Relaxed structures: amorphous Ga66Sn25W9 oxide

A learned potential made each cell by melting and quenching, and DFT then relaxed it at 0 K.

A cell of the glass, with its volume free (Ga24O63Sn9W3), relaxed in r2SCAN+rVV10:
99
Lattice="10.8778 0 0 0 10.8778 0 0 0 10.8778" pbc="T T T"
O 3.641 8.662 0.04
O 7.341 3.449 0.239
O 0.749 8.87 0.198
O 10.322 3.982 0.393
Ga 4.435 6.953 0.495
O 3.237 2.68 0.678
O 3.414 5.356 0.756
O 6.303 7.02 0.858
Sn 10.173 7.751 0.931
Ga 4.759 1.716 0.966
O 6.608 9.825 1.009
Sn 2.244 9.777 1.085
O 4.057 10.873 1.142
O 1.45 0.852 1.363
O 9.027 6.195 1.64
O 8.264 1.142 1.689
O 0.733 6.364 1.695
O 9.532 9.429 1.944
Ga 7.558 3.081 1.997
W 7.943 10.309 2.054
Sn 10.402 4.8 2.228
O 3.681 7.301 2.237
O 5.836 2.234 2.346
Ga 7.261 6.387 2.298
Sn 2.499 5.614 2.543
O 1.345 3.847 2.648
Ga 1.828 1.983 2.912
O 6.744 4.649 2.875
O 9.13 3.413 2.987
O 2.075 9.467 3.029
O 7.585 8.004 3.137
Ga 5.107 3.49 3.444
O 4.16 5.083 3.667
O 7.231 10.602 3.678
O 3.417 2.328 3.869
Sn 3.427 8.262 3.922
O 1.003 0.899 4.236
O 10.24 5.487 4.234
O 2.042 6.66 4.232
O 5.067 9.106 4.41
Ga 6.695 8.414 4.658
Ga 1.123 9.931 4.662
Ga 9.161 3.991 4.769
O 10.714 8.569 4.803
Ga 0.31 6.796 5.163
Ga 7.852 0.325 5.308
O 10.598 2.958 5.257
O 5.349 3.384 5.311
O 6.452 6.652 5.347
O 9.71 0.05 5.369
O 7.752 2.096 5.361
O 2.585 9.036 5.527
Sn 4.773 5.429 5.593
Ga 3.42 2.515 5.752
O 7.651 9.434 5.959
W 0.043 1.413 6.067
O 3.095 4.311 6.225
O 8.195 4.481 6.203
Ga 9.494 9.009 6.174
Ga 6.841 3.21 6.544
O 0.945 10.542 6.55
O 9.34 7.105 6.569
O 1.75 1.965 6.712
Ga 7.621 6.164 6.753
O 1.233 6.808 6.83
O 4.055 6.754 6.895
O 4.158 1.299 7.002
Ga 2.702 8.002 7.074
O 5.931 4.918 7.249
Ga 1.869 5.128 7.35
O 9.996 1.379 7.6
O 0.328 4.239 7.711
Sn 2.469 0.2 7.8
O 9.917 9.212 8.014
O 6.666 2.17 8.082
O 3.077 9.283 8.275
Ga 4.617 5.492 8.477
O 7.734 6.657 8.519
Ga 9.438 7.459 8.609
Ga 4.859 1.971 8.667
O 2.736 5.496 8.929
Ga 10.137 10.818 8.918
O 9.025 3.477 8.966
O 4.492 3.677 9.235
O 1.006 0.396 9.344
O 6.324 9.179 9.251
O 3.45 0.893 9.478
W 10.546 4.251 9.451
O 10.459 6.069 9.499
O 5.144 6.716 9.649
Sn 7.732 2.067 9.824
O 1.372 3.252 9.837
O 8.803 0.465 10.003
Ga 6.889 7.529 9.957
O 5.811 1.188 10.323
Ga 3.016 4.155 10.294
O 8.84 8.044 10.349
Sn 5.072 10.026 10.424
Ga 1.894 1.591 10.559

A cell of the glass, with its volume free (Ga24O63Sn9W3), relaxed in r2SCAN+rVV10:
99
Lattice="10.6359 0 0 0 10.6359 0 0 0 10.6359" pbc="T T T"
O 5.224 7.541 0.037
O 7.413 9.769 0.201
O 10.625 2.836 0.289
Ga 5.62 9.308 0.337
O 6.438 5.38 0.447
Sn 7.818 1.109 0.49
O 2.515 8.105 0.745
O 0.591 5.88 0.873
O 2.467 3.299 1.023
O 5.684 1.172 1.32
O 7.477 2.99 1.266
Sn 4.475 2.745 1.432
Ga 7.994 4.797 1.382
Sn 4.829 6.033 1.459
O 1.077 0.576 1.662
O 8.661 6.783 1.705
W 1.685 9.484 1.659
Sn 0.722 3.94 1.849
O 5.112 9.55 2.135
O 0.281 8.554 2.246
O 9.443 4.018 2.435
O 8.244 0.768 2.468
O 4.806 4.327 2.479
Ga 10.504 6.713 2.458
O 3.376 6.721 2.823
O 5.86 7.206 2.855
Sn 6.259 0.266 3.103
O 3.549 1.821 3.056
Ga 8.216 2.602 3.056
O 2.76 9.528 3.1
O 0.991 5.378 3.293
Ga 4.324 8.289 3.272
O 0.927 2.602 3.549
O 7.448 5.237 3.541
Sn 7.709 7.278 3.591
O 6.493 2.117 3.886
O 9.692 7.164 4.135
O 7.202 9.304 4.072
Ga 2.545 5.803 4.178
W 2.496 2.432 4.333
O 4.89 0.378 4.82
O 8.754 2.934 4.818
O 3.012 4.084 4.808
Ga 6.696 4.684 5.097
O 4.166 8.274 5.12
O 5.29 5.896 5.53
Ga 0.17 7.884 5.495
O 1.82 6.684 5.643
O 1.474 9.368 5.628
O 2.457 1.237 5.678
Ga 5.877 1.741 5.704
O 9.612 9.438 5.656
Sn 3.464 9.989 5.845
O 7.433 7.505 5.928
O 5.61 3.5 6.02
Sn 7.677 9.624 6.059
O 0.384 4.311 6.248
O 10.477 1.66 6.344
W 9.596 3.25 6.373
O 8.205 4.831 6.358
Ga 5.452 7.6 6.386
Ga 0.257 10.545 6.418
O 7.34 0.924 6.457
O 5.676 9.448 6.854
Ga 4.746 4.964 7.102
O 10.264 6.889 7.07
Ga 8.447 6.469 7.188
Sn 1.422 5.752 7.404
O 4.974 1.525 7.701
O 3.063 4.524 7.73
O 2.956 10.075 7.774
O 4.917 6.775 7.935
O 7.906 9.629 8.113
O 9.179 3.181 8.157
O 0.18 9.966 8.152
Ga 6.315 0.059 8.291
O 6.006 4.561 8.462
O 1.909 7.276 8.731
Ga 1.675 9.099 8.791
Ga 3.583 0.846 8.902
Ga 5.878 2.823 8.862
O 7.75 6.907 8.864
O 1.015 4.741 9.136
O 2.1 1.951 9.238
O 7.106 1.561 9.293
Ga 9.287 9.681 9.309
Ga 6.022 6.289 9.401
Ga 10.05 3.92 9.583
O 4.933 10.356 9.605
Ga 2.743 3.783 9.654
O 4.421 2.792 10.038
O 10.101 8.228 10.068
O 9.616 0.612 10.243
O 1.846 10.161 10.315
O 8.923 5.076 10.354
Ga 8.944 6.917 10.383
Ga 0.798 1.178 10.479
O 3.467 5.454 10.523
Ga 1.991 6.568 10.489

A cell of the glass, with its volume free (Ga24O66Sn9W4), relaxed in r2SCAN+rVV10:
103
Lattice="10.9769 0 0 0 10.9769 0 0 0 10.9769" pbc="T T T"
O 8.691 4.762 0.184
O 1.428 8.909 0.187
W 1.813 0.961 0.325
O 8.383 1.394 0.383
O 2.619 5.225 0.637
Ga 10.562 9.631 0.705
O 3.176 10.884 0.824
O 0.153 0.478 1.017
Ga 3.155 8.974 1.209
O 10.82 5.817 1.443
O 5.491 6.405 1.356
O 6.039 2.315 1.479
Ga 6.145 8.245 1.675
O 9.878 2.878 1.752
W 9.493 4.612 1.801
O 9.039 10.157 1.819
Ga 3.785 5.818 1.896
Ga 9.281 1.044 2.034
O 2.756 7.396 2.219
Ga 0.92 7.042 2.251
O 10.872 8.585 2.29
O 4.808 9.333 2.284
O 1.901 1.552 2.408
O 8.057 5.091 2.789
O 7.438 8.052 2.912
O 3.67 4.459 3.249
Ga 9.166 8.896 3.227
O 7.817 1.239 3.308
Ga 6.271 2.163 3.336
O 4.604 1.244 3.622
Sn 3.032 2.581 3.641
O 10.544 4.441 3.609
O 2.519 9.971 3.575
O 10.343 1.083 3.708
Ga 1.093 0.34 3.835
Ga 4.389 10.332 3.762
O 5.456 6.315 4.125
Sn 7.441 6.482 4.218
O 1.075 6.895 4.154
O 9.353 7.24 4.239
O 6.286 3.553 4.576
Ga 1.678 8.599 4.628
Ga 10.772 2.901 4.684
O 8.612 9.858 4.751
Ga 8.776 0.764 4.915
O 1.475 1.955 4.879
Sn 10.479 5.851 5.104
O 0.437 9.922 5.05
Sn 4.637 4.859 5.153
O 5.053 9.77 5.383
O 9.123 2.526 5.476
O 3.632 3.156 5.501
O 8.402 5.307 5.657
Ga 7.712 3.608 5.918
O 7.259 0.589 6.038
O 0.326 4.226 5.974
O 7.049 7.602 5.988
O 2.565 8.273 6.236
Sn 7.2 9.56 6.199
O 3.014 5.68 6.298
O 2.365 0.13 6.594
O 0.198 6.802 6.786
O 5.586 5.232 6.884
Ga 4.089 10.302 6.946
Ga 0.597 10.524 6.857
Sn 2.84 2.096 7.059
O 10.05 0.47 7.179
O 4.604 1.138 7.21
W 1.986 6.805 7.244
O 6.742 3.028 7.354
Ga 6.542 6.683 7.466
Ga 6.427 1.21 7.565
Ga 0.193 3.849 7.793
O 8.539 9.222 7.768
O 5.998 10.121 7.795
O 1.133 2.312 7.944
O 0.659 9.052 8.056
O 9.477 4.018 8.328
O 3.733 3.329 8.401
Ga 5.523 4.022 8.395
O 1.438 5.11 8.526
O 5.46 7.676 8.56
Ga 9.052 10.925 8.636
Ga 9.947 8.383 8.688
O 3.594 9.864 8.707
O 2.573 7.363 8.822
O 7.557 0.926 9.04
O 7.161 5.773 9.015
Ga 8.968 5.35 9.411
Ga 1.994 9.208 9.403
O 9.937 6.856 9.549
Sn 5.369 9.456 9.604
O 1.533 0.222 9.714
O 4.644 5.151 9.698
O 6.189 2.999 9.875
Sn 2.761 4.398 9.857
O 9.829 9.815 9.965
Sn 5.697 6.661 10.321
O 5.66 0.137 10.712
O 2.241 2.642 10.82
O 4.209 8.279 10.812
W 6.688 1.629 10.886
O 6.768 8.365 10.872

A cell of the glass, with its volume free (Ga24O63Sn9W3), relaxed in r2SCAN+rVV10:
99
Lattice="10.6097 0 0 0 10.6097 0 0 0 10.6097" pbc="T T T"
O 2.109 9.921 0.025
O 7.329 0.147 0.109
Ga 5.847 9.651 0.175
O 1.273 5.121 0.34
O 9.368 4.099 0.437
O 4.873 6.879 0.443
O 7.042 8.164 0.366
Sn 2.978 6.271 0.606
O 9.377 1.572 0.725
Ga 2.38 3.567 0.692
O 0.33 7.602 0.883
O 3.433 1.956 0.96
W 6.595 6.558 1.046
Ga 10.26 5.677 1.103
Sn 9.036 10.248 1.114
Sn 8.047 2.884 1.482
O 5.99 3.18 1.526
Ga 1.521 9.057 1.586
O 4.992 10.21 1.67
O 8.468 6.32 1.765
O 3.131 4.777 2.036
O 2.681 7.693 2.132
O 0.07 10.046 2.239
Ga 3.381 1.059 2.559
O 7.939 9.43 2.567
O 5.985 6.278 2.721
O 10.564 5.017 2.85
O 7.335 1.57 3.005
O 1.806 2.06 3.049
O 2.434 10.11 3.168
Sn 6.155 10.369 3.301
O 7.946 4.016 3.375
O 9.91 1.998 3.472
Ga 5.895 2.782 3.472
O 4.784 1.261 3.72
Ga 0.58 3.464 3.704
Ga 3.402 4.952 3.779
Sn 8.931 5.824 3.813
Ga 3.207 8.429 3.806
Sn 0.681 0.554 3.96
O 5.036 8.765 4.014
O 10.037 7.502 4.101
Ga 8.719 8.992 4.245
O 4.91 4.09 4.294
Ga 5.719 7.051 4.446
O 7.597 7.378 4.526
O 3.791 6.614 4.553
Ga 8.58 2.662 4.689
O 1.986 4.251 4.688
O 7.328 10.181 4.917
O 10.24 9.837 5.047
O 10.057 3.794 5.233
O 2.041 8.309 5.299
O 6.656 2.606 5.485
O 1.241 1.466 5.74
Ga 0.221 8.08 5.757
O 8.727 5.61 5.936
O 6.155 5.856 5.899
O 8.832 1.535 6.166
Ga 7.035 0.807 6.274
Ga 2.265 3.322 6.261
Sn 5.313 4.074 6.33
O 3.91 2.563 6.432
O 5.099 0.146 6.499
Sn 2.799 6.787 6.463
O 0.803 6.331 6.568
O 6.377 8.235 6.585
W 7.708 7.011 6.717
Ga 10.303 4.785 6.85
O 3.464 4.969 6.83
O 9.145 8.109 6.76
Ga 10.474 1.746 6.98
Ga 4.011 1.149 7.548
O 0.892 3.368 7.468
O 3.78 8.166 7.485
Ga 5.44 9.339 7.635
O 7.121 0.047 7.967
O 0.962 8.695 8.066
O 6.005 3.953 8.208
O 2.559 0.292 8.291
O 7.526 6.328 8.337
O 9.334 4.088 8.351
O 9.786 1.411 8.71
Ga 7.669 4.505 8.945
Ga 2.836 9.07 8.883
Ga 8.01 1.022 9.203
O 9.946 6.588 9.189
O 4.426 1.72 9.282
O 4.768 9.441 9.355
W 0.221 8.003 9.592
O 2.214 7.432 9.738
Ga 10.224 2.935 9.765
O 7.356 2.696 9.902
O 9.652 9.361 10.028
Ga 2.616 1.06 10.051
O 1.337 2.451 10.219
Sn 5.311 3.279 10.163
O 3.699 4.454 10.197
O 6.794 5.095 10.562

A cell of the glass, with its volume free (Ga24O63Sn9W3), relaxed in r2SCAN+rVV10:
99
Lattice="10.7078 0 0 0 10.7078 0 0 0 10.7078" pbc="T T T"
O 9.812 2.903 0.184
O 2.369 10.536 0.375
O 7.493 5.095 0.542
O 10.698 5.478 0.499
O 4.733 9.058 0.592
Sn 8.963 6.452 0.741
O 7.971 8.45 0.692
Ga 5.625 5.409 0.807
Sn 1.984 5.888 0.879
O 4.007 6.542 0.903
O 0.154 9.105 1.264
Sn 9.065 10.055 1.26
O 4.442 1.136 1.401
O 1.759 2.185 1.447
O 7.403 2.387 1.392
Ga 10.656 2.329 1.656
Ga 2.707 0.585 2.015
Ga 5.67 2.381 2.002
O 6.107 6.877 2.213
O 9.588 0.993 2.289
O 5.313 4.201 2.301
O 2.428 4.682 2.39
Sn 4.465 8.144 2.356
O 9.085 6.778 2.666
O 1.627 6.961 2.711
Ga 1.18 8.682 2.791
O 2.923 9.435 2.815
O 8.418 9.549 3.091
Ga 8.171 1.902 3.195
Ga 2.023 3.006 3.176
O 0.144 3.284 3.249
Sn 7.53 7.752 3.427
O 6.41 1.383 3.48
O 2.051 1.097 3.695
Ga 5.467 5.348 3.719
O 5.712 9.074 3.801
O 4.054 6.712 3.902
O 8.465 3.519 4.007
Ga 2.227 5.628 4.121
O 0.351 9.572 4.152
Ga 5.818 0.102 4.646
O 2.903 3.753 4.605
O 6.848 6.238 4.616
O 0.434 5.394 4.749
O 8.797 0.868 4.788
W 10.037 3.975 4.941
W 9.508 9.97 5.015
O 4.323 1.137 5.097
O 5.647 4.055 5.096
Ga 2.703 0.217 5.161
O 8.363 8.457 5.278
Ga 4.246 2.971 5.607
Ga 3.863 7.609 5.611
O 2.974 9.194 5.762
O 0.126 2.78 5.887
Ga 7.023 4.991 6.035
O 2.757 6.158 5.977
O 8.826 4.714 6.262
O 6.615 10.373 6.283
O 5.368 7.708 6.639
O 10.098 10.116 6.634
Ga 7.083 8.473 6.652
O 2.097 0.567 6.884
O 5.835 1.838 7.189
O 3.485 3.313 7.312
O 7.539 6.69 7.299
O 6.012 4.687 7.635
Ga 2.128 9.482 7.616
O 1.243 7.902 7.654
O 8.68 1.229 7.812
O 0.183 5.282 7.871
Sn 1.989 6.139 7.89
W 6.981 0.686 8.037
Ga 2.344 1.984 8.024
Ga 9.041 5.803 8.006
Ga 5.622 6.432 8.055
O 7.728 9.395 8.146
O 3.82 6.49 8.588
O 0.662 2.237 8.75
Sn 5.107 3.195 8.696
Ga 10.191 0.683 8.791
O 3.57 9.367 8.895
O 0.806 10.137 8.923
O 8.862 4.277 9.072
O 3.739 1.709 9.259
O 6.852 2.313 9.354
O 6.056 10.635 9.434
O 9.017 7.067 9.5
Sn 0.119 4.05 9.555
Ga 7.561 8.306 9.601
O 2.003 4.828 9.72
O 5.977 7.31 9.65
Ga 4.015 7.786 9.98
O 9.103 0.122 10.188
Sn 4.223 0.057 10.279
O 4.964 4.188 10.341
Ga 1.232 9.24 10.432
Ga 7.949 3.328 10.53
O 2.05 7.609 10.458

A cell of the glass, with its volume free (Ga24O66Sn9W4), relaxed in r2SCAN+rVV10:
103
Lattice="10.7934 0 0 0 10.7934 0 0 0 10.7934" pbc="T T T"
W 6.653 5.2 0.139
Ga 5.218 9.715 0.118
O 0.977 8.649 0.325
Ga 8.081 10.1 0.259
Ga 2.252 4.415 0.381
O 1.232 1.304 0.521
O 7.239 6.816 0.589
O 3.717 3.27 0.652
Ga 2.729 7.926 0.723
O 9.156 8.497 0.812
O 8.044 1.061 0.95
O 9.604 3.353 0.914
O 4.466 8.369 1.379
O 6.556 9.881 1.465
O 9.647 5.792 1.673
O 3.159 0.232 1.822
Ga 4.14 1.862 1.871
O 6.305 4.699 1.856
O 1.386 4.805 2.037
Ga 0.003 8.761 1.987
Ga 8.459 7.207 2.068
Ga 6.881 0.668 2.426
O 1.788 7.683 2.41
Ga 1.503 1.033 2.496
O 5.718 1.968 2.681
Sn 10.269 4.052 2.697
O 0.785 10.136 2.94
O 0.065 2.117 3.015
O 2.774 2.48 3.009
O 4.157 6.225 3.074
Ga 2.279 6.012 3.249
O 7.041 7.665 3.205
Sn 5.05 8.219 3.288
O 9.523 8.246 3.324
Ga 5.47 4.96 3.467
O 8.279 0.15 3.568
O 8.555 3.15 3.699
Ga 9.444 1.483 4.009
Ga 1.659 8.816 4.14
Ga 7.872 9.163 4.136
O 3.453 9.204 4.211
O 5.932 9.826 4.221
O 4.57 3.76 4.504
O 10.115 5.016 4.505
O 1.927 4.466 4.608
O 6.744 5.383 4.757
O 1.705 7.001 4.772
O 1.983 1.311 4.882
W 2.98 2.984 4.882
O 5.238 7.385 5.234
Sn 8.353 4.295 5.368
O 4.61 1.339 5.481
O 0.587 9.582 5.484
Ga 4.329 10.199 5.502
Ga 0.687 5.762 5.633
O 10.08 1.558 5.701
O 6.92 2.855 5.957
O 8.249 9.139 5.963
O 10.085 6.828 6.394
Sn 1.099 0.57 6.475
W 6.099 6.416 6.468
W 5.957 1.579 6.74
O 2.755 3.077 6.662
Sn 10.116 8.78 6.775
O 2.863 10.275 6.813
O 7.805 5.711 6.907
O 5.596 10.408 6.947
O 9.324 3.787 7.085
O 4.877 5.342 7.188
O 7.623 0.834 7.409
Ga 9.321 1.862 7.392
O 0.904 5.158 7.39
O 10.299 10.761 7.634
O 6.274 7.722 7.687
Ga 9.707 5.59 7.77
O 3.401 7.606 7.836
Sn 7.223 9.522 7.77
O 0.721 2.08 7.962
O 5.168 2.317 8.12
Ga 1.612 3.671 8.189
O 0.77 8.435 8.244
Ga 2.538 9.174 8.334
O 8.839 8.481 8.377
Sn 3.635 5.983 8.802
O 1.835 0.023 9.149
O 3.248 4.03 9.099
O 9.241 2.073 9.284
O 10.052 6.332 9.468
Sn 0.131 1 9.658
O 6.73 9.773 9.718
O 5.343 5.702 9.845
Sn 10.286 8.341 9.807
Ga 4.679 2.675 9.92
O 0.812 4.091 10.029
O 8.198 4.684 10.056
O 3.491 9.205 10.129
O 9.747 10.306 10.188
O 4.536 0.867 10.544
O 6.384 3.174 10.481
Ga 8.177 2.577 10.725
Ga 10.016 4.938 10.728
O 2.753 6.232 10.659
Ga 2.744 0.191 10.759
